Relaxed surfaces of CdMg4Te5 (I-4m2)

Miller indices refer to the conventional cell with roughly a = 4.5 Å, c = 31.9 Å. A slab's termination, or an adsorbate's site, needn't be the most stable one. Unless it was free, the lattice is the bulk crystal's, which may come from another functional.

A (1 1 10) slab (5 Cd, 20 Mg and 25 Te atoms), relaxed in r2SCAN+rVV10:
50
Lattice="6.3788 0 0 0 22.5046 0 0 0 23.464" pbc="T T F"
Te 1.553 22.393 6.816
Te 1.496 4.446 6.89
Te 1.526 8.916 6.937
Te 1.526 17.9 6.937
Te 1.523 13.404 6.952
Cd 2.844 2.174 7.641
Mg 2.869 6.666 7.614
Mg 2.868 11.159 7.631
Mg 2.866 15.653 7.627
Mg 2.866 20.153 7.61
Mg 0.168 4.426 9.314
Mg 0.159 8.906 9.34
Mg 0.158 17.888 9.337
Cd 0.224 22.407 9.284
Te 4.895 6.66 9.447
Mg 0.166 13.398 9.361
Te 4.916 20.14 9.411
Te 4.924 2.175 9.462
Te 4.901 11.153 9.463
Te 4.902 15.642 9.453
Mg 3.327 2.16 11.725
Te 1.664 4.399 11.709
Mg 3.307 6.65 11.726
Te 1.657 8.896 11.732
Mg 3.307 11.142 11.739
Mg 3.327 15.632 11.739
Te 1.667 17.863 11.718
Cd 3.325 20.148 11.732
Te 1.667 22.433 11.746
Te 1.664 13.393 11.755
Te 4.902 2.15 14.011
Te 4.901 6.639 14.001
Te 4.895 11.132 14.017
Te 4.924 15.617 14.002
Mg 0.166 4.394 14.103
Mg 0.159 8.886 14.124
Mg 0.168 13.366 14.15
Te 4.916 20.157 14.053
Mg 0.158 22.408 14.127
Cd 0.224 17.89 14.18
Mg 2.866 2.139 15.837
Mg 2.868 6.633 15.833
Cd 2.844 15.618 15.823
Mg 2.869 11.126 15.85
Mg 2.866 20.144 15.854
Te 1.523 4.388 16.512
Te 1.526 8.876 16.527
Te 1.526 22.396 16.527
Te 1.496 13.346 16.574
Te 1.553 17.904 16.648

A (100) slab (5 Cd, 20 Mg and 25 Te atoms), relaxed in r2SCAN+rVV10:
50
Lattice="4.5105 0 0 0 31.7582 0 0 0 23.4011" pbc="T T F"
Te 2.255 14.334 6.807
Te 2.255 1.732 6.878
Te 2.255 8.011 6.889
Te 2.255 20.719 6.885
Te 2.255 27.009 6.882
Mg 0 6.687 7.582
Mg 0 13.034 7.559
Mg 0 19.386 7.557
Mg 0 25.683 7.567
Cd 0 0.368 7.657
Mg 2.255 3.047 9.311
Mg 2.255 9.38 9.291
Cd 2.255 15.67 9.272
Mg 2.255 22.05 9.309
Mg 2.255 28.37 9.282
Te 0 4.673 9.431
Te 0 11.008 9.395
Te 0 17.369 9.404
Te 0 23.677 9.427
Te 0 29.989 9.4
Te 2.255 1.555 11.701
Mg 0 6.273 11.701
Te 2.255 7.91 11.701
Mg 0 12.553 11.701
Te 2.255 14.169 11.701
Mg 0 18.923 11.701
Te 2.255 20.557 11.701
Mg 0 25.272 11.701
Te 2.255 26.914 11.701
Cd 0 31.609 11.701
Te 0 4.673 13.97
Te 0 11.008 14.006
Te 0 17.369 13.997
Te 0 23.677 13.974
Te 0 29.989 14.001
Mg 2.255 3.047 14.09
Mg 2.255 9.38 14.11
Cd 2.255 15.67 14.129
Mg 2.255 22.05 14.092
Mg 2.255 28.37 14.119
Cd 0 0.368 15.744
Mg 0 6.687 15.819
Mg 0 13.034 15.842
Mg 0 19.386 15.844
Mg 0 25.683 15.834
Te 2.255 1.732 16.523
Te 2.255 8.011 16.512
Te 2.255 20.719 16.517
Te 2.255 27.009 16.519
Te 2.255 14.334 16.594

A (118) slab (10 Cd, 40 Mg and 50 Te atoms), relaxed in r2SCAN+rVV10 with the first 38 atoms held:
100
Lattice="12.7577 0 0 3.1894 20.3692 0 0 0 26.8118" pbc="T T F"
Cd 3.189 4.388 11.175
Cd 9.568 4.388 11.175
Te 1.595 2.106 11.387
Te 7.974 2.106 11.387
Mg 6.379 20.256 11.65
Mg 12.758 20.256 11.65
Te 4.784 18.03 11.907
Te 11.163 18.03 11.907
Mg 6.379 15.802 12.163
Mg 12.758 15.802 12.163
Te 4.784 13.574 12.418
Te 11.163 13.574 12.418
Mg 6.379 11.346 12.674
Mg 12.758 11.346 12.674
Te 4.784 9.118 12.93
Te 11.163 9.118 12.93
Mg 6.379 6.892 13.187
Mg 12.758 6.892 13.187
Te 4.784 4.673 13.449
Te 11.163 4.673 13.449
Cd 6.379 2.391 13.661
Cd 12.758 2.391 13.661
Te 4.784 0.109 13.874
Te 11.163 0.109 13.874
Mg 3.189 18.259 14.136
Mg 9.568 18.259 14.136
Te 7.974 16.032 14.393
Te 14.352 16.032 14.393
Mg 3.189 13.805 14.649
Mg 9.568 13.805 14.649
Te 7.974 11.577 14.905
Te 14.352 11.577 14.905
Mg 3.189 9.348 15.16
Mg 9.568 9.348 15.16
Te 1.595 7.121 15.416
Te 7.974 7.121 15.416
Mg 3.189 4.894 15.673
Mg 9.568 4.894 15.673
Te 4.053 17.675 7.061
Te 11.328 17.544 7.164
Mg 14.011 17.868 7.591
Te 10.824 12.959 7.71
Te 4.563 13.133 7.657
Mg 5.608 15.61 8.047
Te 10.941 8.627 8.139
Te 4.583 8.689 8.144
Mg 12.149 15.209 8.212
Mg 5.936 10.999 8.603
Te 4.52 4.136 8.685
Te 10.878 4.15 8.651
Mg 12.298 10.905 8.651
Cd 5.859 6.476 9.161
Cd 12.262 6.459 9.166
Te 7.787 20.008 9.256
Te 14.217 20.13 9.301
Mg 12.384 2.109 9.51
Mg 9.676 17.995 9.469
Mg 5.872 1.972 9.604
Mg 3.372 18.137 9.648
Te 7.865 15.737 9.755
Te 14.347 15.72 9.87
Mg 3.227 13.425 10.043
Mg 9.471 13.442 10.081
Te 7.965 11.131 10.434
Te 14.365 11.176 10.417
Mg 3.255 8.926 10.551
Mg 9.636 8.897 10.557
Te 1.603 6.709 10.947
Te 7.973 6.698 10.945
Te 1.635 2.609 15.935
Te 7.982 2.633 15.953
Cd 3.321 0.346 16.309
Cd 9.674 0.386 16.307
Te 4.823 18.429 16.363
Te 11.164 18.482 16.369
Mg 12.665 16.177 16.735
Mg 6.417 16.172 16.773
Te 4.779 13.882 16.936
Te 11.05 13.892 17.056
Mg 12.27 7.316 17.226
Mg 6.567 11.459 17.168
Mg 6.021 7.125 17.322
Mg 12.864 11.637 17.341
Te 4.651 9.472 17.515
Te 10.972 9.635 17.558
Mg 5.911 2.747 17.732
Mg 12.314 2.851 17.692
Te 4.534 5.047 18.125
Te 10.931 5.131 18.082
Cd 15.466 18.733 18.112
Cd 9.088 18.598 18.194
Mg 2.592 14.42 18.594
Te 11.012 0.718 18.741
Te 4.619 0.604 18.775
Mg 8.802 13.995 18.763
Te 13.996 16.651 19.122
Mg 4.438 11.743 19.214
Te 7.704 16.447 19.19
Te 14.517 12.087 19.643
Te 7.238 11.938 19.755

A (118) slab (10 Cd, 40 Mg and 50 Te atoms), relaxed in r2SCAN+rVV10 with the first 38 atoms held:
100
Lattice="12.7577 0 0 3.1894 20.3692 0 0 0 26.8118" pbc="T T F"
Mg 6.379 4.96 11.175
Mg 12.758 4.96 11.175
Te 4.784 2.732 11.431
Te 11.163 2.732 11.431
Mg 6.379 0.506 11.688
Mg 12.758 0.506 11.688
Te 7.974 18.656 11.95
Te 14.352 18.656 11.95
Cd 3.189 16.374 12.163
Cd 9.568 16.374 12.163
Te 7.974 14.092 12.375
Te 14.352 14.092 12.375
Mg 3.189 11.873 12.637
Mg 9.568 11.873 12.637
Te 1.595 9.647 12.895
Te 7.974 9.647 12.895
Mg 3.189 7.419 13.15
Mg 9.568 7.419 13.15
Te 1.595 5.191 13.406
Te 7.974 5.191 13.406
Mg 3.189 2.963 13.661
Mg 9.568 2.963 13.661
Te 1.595 0.735 13.917
Te 7.974 0.735 13.917
Mg 6.379 18.878 14.174
Mg 12.758 18.878 14.174
Te 4.784 16.658 14.437
Te 11.163 16.658 14.437
Cd 6.379 14.376 14.649
Cd 12.758 14.376 14.649
Te 4.784 12.094 14.861
Te 11.163 12.094 14.861
Mg 6.379 9.875 15.124
Mg 12.758 9.875 15.124
Te 4.784 7.649 15.381
Te 11.163 7.649 15.381
Mg 6.379 5.421 15.637
Mg 12.758 5.421 15.637
Te 7.905 18.228 6.916
Te 14.06 18.06 7.132
Te 14.123 13.602 7.633
Te 7.785 13.656 7.638
Mg 9.061 16.055 7.913
Te 7.804 9.183 8.142
Te 14.176 9.208 8.122
Mg 2.691 15.881 8.122
Cd 3.304 19.439 8.098
Mg 2.775 11.504 8.584
Mg 9.12 11.518 8.576
Te 1.286 4.815 8.673
Te 7.726 4.737 8.757
Mg 9.103 7.029 9.116
Mg 2.735 7.074 9.086
Te 7.688 0.3 9.246
Cd 6.884 18.346 9.38
Mg 2.89 2.871 9.482
Te 1.879 0.323 9.612
Cd 12.625 18.558 9.645
Mg 9.05 2.564 9.657
Te 11.121 16.147 9.813
Te 4.795 16.286 9.831
Mg 12.768 13.927 10.033
Mg 6.416 13.994 10.001
Te 4.815 11.716 10.391
Te 11.173 11.667 10.389
Mg 12.825 9.442 10.522
Mg 6.438 9.454 10.52
Te 4.782 7.221 10.896
Te 11.174 7.219 10.907
Te 4.806 3.148 15.899
Te 11.15 3.175 15.922
Mg 6.44 0.905 16.289
Mg 12.822 0.959 16.292
Te 8 19.022 16.42
Te 14.366 19.094 16.423
Mg 9.605 16.747 16.812
Mg 3.199 16.829 16.777
Te 7.98 14.46 16.984
Te 14.313 14.606 16.998
Mg 2.673 7.825 17.154
Te 8.256 10.051 17.202
Cd 3.059 12.192 17.165
Mg 9.267 7.501 17.329
Cd 10.071 12.396 17.431
Te 14.065 10.087 17.567
Mg 9.092 3.286 17.727
Mg 2.746 3.371 17.693
Te 7.661 5.558 18.14
Te 1.352 5.651 18.053
Mg 12.313 19.2 18.237
Mg 5.96 19.275 18.224
Te 7.781 1.148 18.69
Te 1.441 1.222 18.67
Cd 6.501 11.328 18.711
Mg 5.876 14.884 18.689
Mg 12.253 14.674 18.897
Te 10.973 17.07 19.177
Te 4.556 17.169 19.174
Te 4.494 12.7 19.678
Te 11.098 12.502 19.894

A (118) slab (10 Cd, 40 Mg and 50 Te atoms), relaxed in r2SCAN+rVV10:
100
Lattice="6.3788 0 0 0 40.7384 0 0 0 26.8118" pbc="T T F"
Te 4.667 38.533 6.897
Cd 1.126 38.978 7.304
Te 4.571 33.901 7.388
Te 1.935 18.575 7.464
Te 1.546 13.817 7.732
Mg 5.805 36.217 7.926
Te 4.562 29.434 8.007
Te 1.586 9.311 8.171
Mg 2.82 16.176 8.282
Mg 5.883 31.748 8.422
Te 1.591 4.837 8.611
Te 4.542 24.998 8.637
Mg 2.879 11.662 8.654
Mg 5.892 27.301 9.031
Mg 2.921 7.159 9.095
Te 1.714 0.368 9.224
Te 4.524 20.537 9.307
Mg 3.02 2.75 9.5
Cd 3.538 38.916 9.47
Cd 0.148 18.603 9.562
Mg 5.896 22.859 9.584
Te 1.633 36.608 9.621
Mg 3.15 34.234 9.735
Te 4.933 16.232 10.04
Mg 0.134 13.99 10.093
Te 1.566 32.007 10.198
Mg 3.183 29.728 10.386
Mg 0.188 9.498 10.542
Te 4.917 11.727 10.491
Te 1.554 27.516 10.84
Te 4.972 7.231 10.911
Mg 0.245 4.994 11.032
Mg 3.18 25.251 11.03
Te 5.017 2.73 11.351
Te 1.552 23.02 11.43
Mg 0.224 0.429 11.579
Mg 3.218 20.765 11.716
Te 4.96 38.97 11.838
Te 4.748 34.462 12.047
Te 1.532 18.613 12.091
Cd 0.166 36.61 12.07
Cd 3.323 16.471 12.326
Te 1.697 14.137 12.439
Mg 6.352 32.215 12.485
Te 4.706 29.996 12.734
Mg 3.312 11.924 12.754
Te 1.728 9.64 12.913
Mg 6.353 27.777 13.119
Mg 3.4 7.434 13.193
Te 1.757 5.191 13.406
Te 4.683 25.56 13.406
Mg 3.4 2.947 13.619
Mg 6.353 23.342 13.693
Te 1.728 0.741 13.898
Te 4.706 21.123 14.078
Mg 3.312 39.195 14.058
Mg 6.352 18.905 14.326
Te 1.697 36.982 14.373
Cd 3.323 34.648 14.485
Cd 0.166 14.509 14.742
Te 1.532 32.506 14.721
Te 4.748 16.658 14.765
Te 4.96 12.149 14.974
Mg 3.218 30.355 15.095
Mg 0.224 9.952 15.233
Te 1.552 28.099 15.382
Te 5.017 7.651 15.461
Mg 0.245 5.387 15.78
Mg 3.18 25.869 15.782
Te 4.972 3.15 15.901
Te 1.554 23.603 15.972
Mg 0.188 0.883 16.27
Te 4.917 39.393 16.321
Mg 3.183 21.392 16.426
Te 1.566 19.113 16.614
Mg 0.134 37.13 16.719
Te 4.933 34.887 16.772
Mg 3.15 16.885 17.077
Te 1.633 14.511 17.191
Mg 5.896 28.261 17.228
Mg 3.02 7.631 17.311
Cd 3.538 12.204 17.342
Cd 0.148 32.517 17.25
Te 4.524 30.582 17.505
Te 1.714 10.014 17.588
Mg 2.921 3.222 17.717
Mg 5.892 23.818 17.78
Te 1.591 5.544 18.201
Te 4.542 26.121 18.175
Mg 2.879 39.458 18.158
Mg 5.883 19.372 18.39
Mg 2.82 34.943 18.53
Te 1.586 1.07 18.641
Te 4.562 21.686 18.805
Mg 5.805 14.902 18.886
Te 1.546 37.303 19.08
Te 1.935 32.545 19.348
Te 4.571 17.218 19.424
Cd 1.126 12.141 19.508
Te 4.667 12.586 19.915

A (118) slab (10 Cd, 40 Mg and 50 Te atoms), relaxed in r2SCAN+rVV10:
100
Lattice="6.3788 0 0 0 40.7384 0 0 0 26.8118" pbc="T T F"
Te 4.663 38.479 6.991
Te 1.871 18.503 7.309
Te 4.556 33.87 7.456
Cd 1.006 39.005 7.535
Te 1.54 13.779 7.663
Mg 5.803 36.163 8.005
Te 1.594 9.277 8.113
Te 4.554 29.443 8.06
Mg 2.807 16.158 8.18
Mg 5.892 31.733 8.501
Te 1.594 4.81 8.608
Mg 2.878 11.639 8.588
Te 4.549 25.014 8.636
Mg 2.926 7.141 9.064
Mg 5.898 27.306 9.059
Te 4.531 20.562 9.229
Te 1.758 0.361 9.334
Cd 0.142 18.615 9.441
Mg 3.051 2.764 9.529
Mg 5.907 22.862 9.559
Cd 3.562 38.881 9.554
Te 1.627 36.604 9.686
Mg 3.16 34.218 9.813
Te 4.923 16.232 9.946
Mg 0.123 13.993 10.014
Te 1.561 32.013 10.285
Te 4.921 11.712 10.421
Mg 3.189 29.731 10.448
Mg 0.189 9.487 10.475
Te 4.98 7.216 10.877
Te 1.556 27.524 10.87
Mg 0.258 4.988 11.035
Mg 3.188 25.258 11.029
Te 5.031 2.729 11.39
Te 1.562 23.027 11.405
Mg 3.231 20.768 11.636
Mg 0.224 0.425 11.666
Te 4.968 38.965 11.923
Te 1.526 18.618 11.987
Te 4.743 34.46 12.13
Cd 3.32 16.486 12.227
Cd 0.165 36.596 12.158
Te 1.698 14.141 12.362
Mg 6.357 32.212 12.583
Mg 3.307 11.929 12.673
Te 1.739 9.632 12.844
Te 4.704 30.002 12.796
Mg 3.409 7.433 13.156
Mg 6.358 27.78 13.151
Te 1.77 5.191 13.406
Te 4.689 25.56 13.406
Mg 3.409 2.948 13.655
Mg 6.358 23.34 13.661
Te 1.739 0.749 13.968
Te 4.704 21.118 14.015
Mg 3.307 39.19 14.139
Mg 6.357 18.907 14.229
Te 1.698 36.979 14.45
Cd 3.32 34.633 14.584
Cd 0.165 14.524 14.654
Te 4.743 16.66 14.681
Te 1.526 32.502 14.825
Te 4.968 12.154 14.889
Mg 0.224 9.956 15.145
Mg 3.231 30.352 15.176
Te 5.031 7.653 15.422
Te 1.562 28.093 15.407
Mg 0.258 5.394 15.777
Mg 3.188 25.862 15.782
Te 4.98 3.165 15.935
Te 1.556 23.596 15.942
Mg 0.189 0.894 16.336
Mg 3.189 21.388 16.364
Te 4.921 39.407 16.39
Te 1.561 19.107 16.527
Mg 0.123 37.127 16.797
Te 4.923 34.888 16.866
Mg 3.16 16.901 16.998
Te 1.627 14.516 17.126
Mg 3.051 7.617 17.283
Cd 3.562 12.239 17.258
Mg 5.907 28.257 17.252
Cd 0.142 32.505 17.37
Te 1.758 10.02 17.477
Te 4.531 30.558 17.583
Mg 2.926 3.24 17.748
Mg 5.898 23.814 17.752
Te 1.594 5.571 18.204
Te 4.549 26.105 18.176
Mg 2.878 39.481 18.224
Mg 5.892 19.387 18.311
Mg 2.807 34.962 18.632
Te 1.594 1.105 18.699
Mg 5.803 14.957 18.807
Te 4.554 21.676 18.752
Te 1.54 37.341 19.149
Cd 1.006 12.115 19.277
Te 4.556 17.249 19.356
Te 1.871 32.617 19.503
Te 4.663 12.641 19.821

A (001) slab (4 Cd, 16 Mg and 20 Te atoms), relaxed in r2SCAN+rVV10 with the first 22 atoms held:
40
Lattice="6.3788 0 0 0 6.3788 0 0 0 46.1382" pbc="T T F"
Te 1.595 1.595 15.13
Te 4.784 4.784 15.13
Mg 3.189 0 16.706
Mg 0 3.189 16.706
Te 4.784 1.595 18.283
Te 1.595 4.784 18.283
Mg 0 0 19.857
Mg 3.189 3.189 19.857
Te 1.595 1.595 21.423
Te 4.784 4.784 21.423
Cd 3.189 0 23.069
Cd 0 3.189 23.069
Te 4.784 1.595 24.715
Te 1.595 4.784 24.715
Mg 0 0 26.281
Mg 3.189 3.189 26.281
Te 1.595 1.595 27.855
Te 4.784 4.784 27.855
Mg 3.189 0 29.432
Mg 0 3.189 29.432
Te 4.784 1.595 31.009
Te 1.595 4.784 31.009
Cd 0 0 8.446
Te 1.853 1.854 8.548
Te 4.526 4.525 8.548
Mg 3.189 0 10.212
Mg 0 3.189 10.212
Te 4.805 1.572 11.86
Te 1.574 4.806 11.86
Mg 0 0 13.51
Mg 3.189 3.189 13.471
Mg 3.189 3.189 32.628
Mg 0 0 32.667
Te 1.615 1.617 34.278
Te 4.764 4.762 34.278
Mg 3.189 0 35.926
Mg 0 3.189 35.926
Te 5.043 1.336 37.59
Te 1.336 5.043 37.59
Cd 3.189 3.189 37.692

A (1 1 10) slab (8 Cd, 32 Mg and 40 Te atoms), relaxed in r2SCAN+rVV10 with the first 22 atoms held:
80
Lattice="6.3788 0 0 0 22.5046 0 0 0 30.2153" pbc="T T F"
Te 1.595 22.44 11.773
Te 4.784 15.597 13.941
Te 4.784 2.151 13.998
Mg 0 4.393 13.99
Te 4.784 6.636 13.982
Mg 0 8.879 13.975
Te 4.784 11.121 13.967
Mg 0 13.362 13.957
Cd 0 17.888 13.982
Te 4.784 20.18 14.024
Mg 0 22.414 14.008
Mg 3.189 2.133 16.241
Te 1.595 4.376 16.233
Mg 3.189 6.618 16.225
Te 1.595 8.861 16.217
Mg 3.189 11.102 16.207
Te 1.595 13.337 16.192
Cd 3.189 15.628 16.233
Te 1.595 22.395 16.249
Te 1.595 17.92 16.274
Mg 3.189 20.154 16.258
Te 4.784 11.077 18.442
Te 1.422 22.395 6.828
Te 1.395 4.428 6.852
Te 1.408 8.902 6.864
Te 1.411 13.403 6.853
Te 1.429 17.915 6.858
Cd 2.737 2.162 7.644
Mg 2.748 6.661 7.582
Mg 2.738 11.153 7.568
Mg 2.741 15.652 7.564
Mg 2.761 20.16 7.587
Mg 0.028 13.394 9.244
Mg 0.027 17.892 9.235
Mg 0.04 4.422 9.258
Mg 0.029 8.901 9.257
Cd 0.139 22.412 9.318
Te 4.77 6.656 9.424
Te 4.77 11.147 9.404
Te 4.773 15.644 9.398
Te 4.806 20.153 9.399
Te 4.81 2.168 9.473
Te 1.539 4.41 11.647
Te 1.541 8.893 11.637
Te 1.543 13.379 11.622
Te 1.541 17.86 11.606
Mg 3.201 2.19 11.731
Mg 3.18 6.65 11.713
Mg 3.184 11.135 11.696
Mg 3.179 15.623 11.684
Cd 3.197 20.127 11.713
Mg 6.37 4.361 18.502
Mg 0.012 8.822 18.484
Cd 0.008 13.39 18.502
Mg 6.368 17.893 18.532
Mg 6.374 22.381 18.52
Te 4.731 2.118 18.578
Te 4.728 6.602 18.568
Te 4.731 15.657 18.609
Te 4.732 20.138 18.594
Te 1.62 8.843 20.742
Te 1.58 4.356 20.791
Te 1.616 13.364 20.816
Te 1.584 17.872 20.817
Te 1.581 22.369 20.811
Cd 3.328 11.104 20.897
Mg 3.219 2.111 20.959
Mg 3.229 6.59 20.957
Mg 3.217 15.624 20.98
Mg 3.218 20.122 20.971
Mg 5.938 4.351 22.634
Cd 5.926 8.849 22.571
Mg 5.951 13.356 22.628
Mg 5.928 22.363 22.647
Mg 5.93 17.865 22.652
Te 4.597 2.11 23.351
Te 4.584 6.584 23.363
Te 4.612 11.122 23.387
Te 4.619 15.602 23.357
Te 4.6 20.114 23.362

A (100) slab (8 Cd, 32 Mg and 40 Te atoms), relaxed in r2SCAN+rVV10 with the first 20 atoms held:
80
Lattice="4.5105 0 0 0 31.7582 0 0 0 30.1668" pbc="T T F"
Mg 2.255 3.212 13.956
Te 0 4.786 13.956
Mg 2.255 9.516 13.956
Te 0 11.093 13.956
Cd 2.255 15.879 13.956
Te 0 17.525 13.956
Mg 2.255 22.242 13.956
Te 0 23.819 13.956
Mg 2.255 28.546 13.956
Te 0 30.112 13.956
Cd 0 0 16.211
Te 2.255 1.646 16.211
Mg 0 6.363 16.211
Te 2.255 7.94 16.211
Mg 0 12.667 16.211
Te 2.255 14.233 16.211
Mg 0 19.091 16.211
Te 2.255 20.665 16.211
Mg 0 25.395 16.211
Te 2.255 26.972 16.211
Te 2.255 14.449 6.743
Te 2.255 1.834 6.797
Te 2.255 8.137 6.826
Te 2.255 20.843 6.816
Te 2.255 27.145 6.81
Mg 0 6.821 7.541
Mg 0 13.16 7.527
Mg 0 19.515 7.51
Mg 0 25.827 7.521
Cd 0 0.482 7.607
Mg 2.255 3.175 9.214
Mg 2.255 9.513 9.22
Cd 2.255 15.812 9.188
Mg 2.255 22.199 9.223
Mg 2.255 28.516 9.203
Te 0 4.796 9.383
Te 0 11.139 9.374
Te 0 17.509 9.372
Te 0 23.821 9.386
Te 0 30.127 9.381
Te 2.255 1.694 11.607
Te 2.255 8.002 11.603
Te 2.255 14.297 11.606
Te 2.255 20.705 11.613
Te 2.255 27.031 11.604
Cd 0 0.008 11.683
Mg 0 6.377 11.677
Mg 0 12.69 11.686
Mg 0 19.083 11.664
Mg 0 25.407 11.674
Mg 2.255 3.204 18.503
Mg 2.255 9.528 18.493
Cd 2.255 15.887 18.483
Mg 2.255 22.256 18.49
Mg 2.255 28.569 18.48
Te 0 4.826 18.553
Te 0 11.152 18.563
Te 0 17.573 18.56
Te 0 23.881 18.564
Te 0 30.176 18.561
Te 2.255 1.63 20.795
Te 2.255 7.942 20.781
Te 2.255 14.248 20.786
Te 2.255 20.675 20.784
Te 2.255 27.019 20.793
Mg 0 6.32 20.944
Mg 0 25.392 20.947
Mg 0 12.637 20.964
Mg 0 19.054 20.953
Cd 0 31.691 20.979
Mg 2.255 9.948 22.646
Cd 2.255 16.361 22.56
Mg 2.255 22.7 22.626
Mg 2.255 29.039 22.64
Mg 2.255 3.636 22.657
Te 0 24.016 23.341
Te 0 4.964 23.351
Te 0 11.266 23.357
Te 0 17.713 23.37
Te 0 30.328 23.424
